Relaxed structures: Pt(111) on LiYF4(112) (scheelite structure)

The metal film is strained to fit the substrate, and the learned potential PET-MAD placed it. DFT then relaxed the substrate's upper half and the film's two nearest planes, with the rest of the film rigid.

The substrate's slab alone (48 F, 12 Li and 12 Y atoms), relaxed in r2SCAN+rVV10:
72
Lattice="-7.2613 0 0 0 -12.9246 0 0 0 28.4182" pbc="T T F"
F -1.198 -12.116 5.5
F -1.198 -5.653 5.5
F -3.721 -7.757 5.834
F -3.721 -1.295 5.834
F -5.635 -11.895 5.938
F -5.635 -5.433 5.938
F -7.106 -8.415 6.214
F -7.106 -1.952 6.214
Li -5.363 -7.232 6.499
Li -5.363 -0.77 6.499
Y -7.234 -10.68 6.705
Li -3.734 -10.655 6.659
F -2.033 -9.696 6.669
Y -1.832 -7.395 6.69
Y -7.234 -4.217 6.705
Li -3.734 -4.193 6.659
F -2.033 -3.234 6.669
Y -1.832 -0.933 6.69
F -5.236 -9.964 7.533
F -5.236 -3.502 7.533
F -3.098 -12.146 7.56
F -3.098 -5.683 7.56
F -0.351 -12.516 7.891
F -0.351 -6.054 7.891
F -5.026 -7.472 8.483
F -5.026 -1.01 8.483
F -0.229 -9.855 8.804
F -2.23 -7.755 8.842
F -0.229 -3.393 8.804
F -2.23 -1.293 8.842
F -3.422 -10.306 9.544
F -3.422 -3.844 9.544
Y -3.631 -12.582 9.683
Li 0 -12.582 9.683
Y -5.446 -9.351 9.684
Li -1.815 -9.351 9.684
Y -3.631 -6.119 9.683
Li 0 -6.119 9.683
Y -5.446 -2.888 9.684
Li -1.815 -2.888 9.684
F -5.655 -11.627 9.823
F -5.655 -5.164 9.823
F -6.85 -7.717 10.524
F -6.85 -1.254 10.524
F -1.588 -12.08 10.564
F -1.588 -5.618 10.564
F -4.053 -7.998 10.885
F -4.053 -1.536 10.885
F -1.47 -9.419 11.475
F -1.47 -2.957 11.475
F -3.844 -11.97 11.833
F -5.983 -9.789 11.805
F -3.844 -5.508 11.833
F -5.983 -3.327 11.805
F -7.048 -12.238 12.699
Li -5.346 -11.278 12.708
Y -1.847 -11.256 12.662
Y -7.251 -8.078 12.675
F -7.048 -5.776 12.699
Li -5.346 -4.816 12.708
Y -1.847 -4.794 12.662
Y -7.251 -1.615 12.675
Li -3.722 -8.241 12.865
Li -3.722 -1.779 12.865
F -1.977 -7.059 13.152
F -1.977 -0.597 13.152
F -3.449 -10.043 13.43
F -3.449 -3.58 13.43
F -5.363 -7.718 13.534
F -5.363 -1.256 13.534
F -0.623 -9.819 13.866
F -0.623 -3.357 13.866

The strained film alone (56 Pt atoms), relaxed in r2SCAN+rVV10:
56
Lattice="-7.2613 0 0 0 -12.9246 0 0 0 28.4182" pbc="T T F"
Pt -0.186 -12.671 16.026
Pt -4.854 -11.748 16.026
Pt -2.26 -10.825 16.026
Pt -6.928 -9.902 16.026
Pt -4.335 -8.979 16.026
Pt -1.742 -8.055 16.026
Pt -6.41 -7.132 16.026
Pt -3.816 -6.209 16.026
Pt -1.223 -5.286 16.026
Pt -5.891 -4.362 16.026
Pt -3.298 -3.439 16.026
Pt -0.704 -2.516 16.026
Pt -5.372 -1.593 16.026
Pt -2.779 -0.67 16.026
Pt -1.768 -12.353 18.294
Pt -6.436 -11.43 18.294
Pt -3.843 -10.507 18.294
Pt -1.25 -9.584 18.294
Pt -5.918 -8.661 18.294
Pt -3.324 -7.738 18.294
Pt -0.731 -6.814 18.294
Pt -5.399 -5.891 18.294
Pt -2.806 -4.968 18.294
Pt -0.212 -4.045 18.294
Pt -4.88 -3.122 18.294
Pt -2.287 -2.198 18.294
Pt -6.955 -1.275 18.294
Pt -4.362 -0.352 18.294
Pt -3.331 -12.037 20.529
Pt -0.737 -11.114 20.529
Pt -5.405 -10.19 20.529
Pt -2.812 -9.267 20.529
Pt -0.219 -8.344 20.529
Pt -4.887 -7.421 20.529
Pt -2.293 -6.498 20.529
Pt -6.962 -5.575 20.529
Pt -4.368 -4.651 20.529
Pt -1.775 -3.728 20.529
Pt -6.443 -2.805 20.529
Pt -3.849 -1.882 20.529
Pt -1.256 -0.959 20.529
Pt -5.924 -0.035 20.529
Pt -0.219 -12.652 22.796
Pt -4.887 -11.729 22.796
Pt -2.293 -10.806 22.796
Pt -6.962 -9.883 22.796
Pt -4.368 -8.96 22.796
Pt -1.775 -8.036 22.796
Pt -6.443 -7.113 22.796
Pt -3.849 -6.19 22.796
Pt -1.256 -5.267 22.796
Pt -5.924 -4.344 22.796
Pt -3.331 -3.42 22.796
Pt -0.737 -2.497 22.796
Pt -5.405 -1.574 22.796
Pt -2.812 -0.651 22.796
